Relaxed crystal structures

Ba2(CN2)I2 (C2/m), relaxed in HSE06:
{"group": "C2/m", "cell": {"a": 10.642, "b": 4.767, "c": 8.463, "beta": 95.22}, "sites": [["Ba", "4i", 0.323, 0, 0.191], ["C", "2a", 0, 0, 0], ["N", "4i", 0.1093, 0, 0.9634], ["I", "4i", 0.3662, 0, 0.6503]]}

Ca2(CN2)F2 (P-3m1), relaxed in HSE06:
{"group": "P-3m1", "cell": {"a": 3.77, "c": 8.119}, "sites": [["Ca", "2d", "1/3", "2/3", 0.2996], ["C", "1a", 0, 0, 0], ["N", "2c", 0, 0, 0.1507], ["F", "2d", "1/3", "2/3", 0.5963]]}

Tb(CN2)F (Cmcm), relaxed in HSE06:
{"group": "Cmcm", "cell": {"a": 3.516, "b": 9.122, "c": 7.446}, "sites": [["Tb", "4c", 0, 0.2695, 0.25], ["C", "4a", 0, 0, 0], ["N", "8f", 0, 0.1262, 0.5535], ["F", "4c", 0, 0.6143, 0.25]]}

Er2CI2 (P-3m1), relaxed in HSE06:
{"group": "P-3m1", "cell": {"a": 3.819, "c": 11.295}, "sites": [["Er", "2d", "1/3", "2/3", 0.1135], ["C", "1a", 0, 0, 0], ["I", "2d", "1/3", "2/3", 0.697]]}

Ba2(CN2)F2 (P-3m1), relaxed in HSE06:
{"group": "P-3m1", "cell": {"a": 4.35, "c": 8.628}, "sites": [["Ba", "2d", "1/3", "2/3", 0.2906], ["C", "1a", 0, 0, 0], ["N", "2c", 0, 0, 0.1423], ["F", "2d", "1/3", "2/3", 0.5986]]}
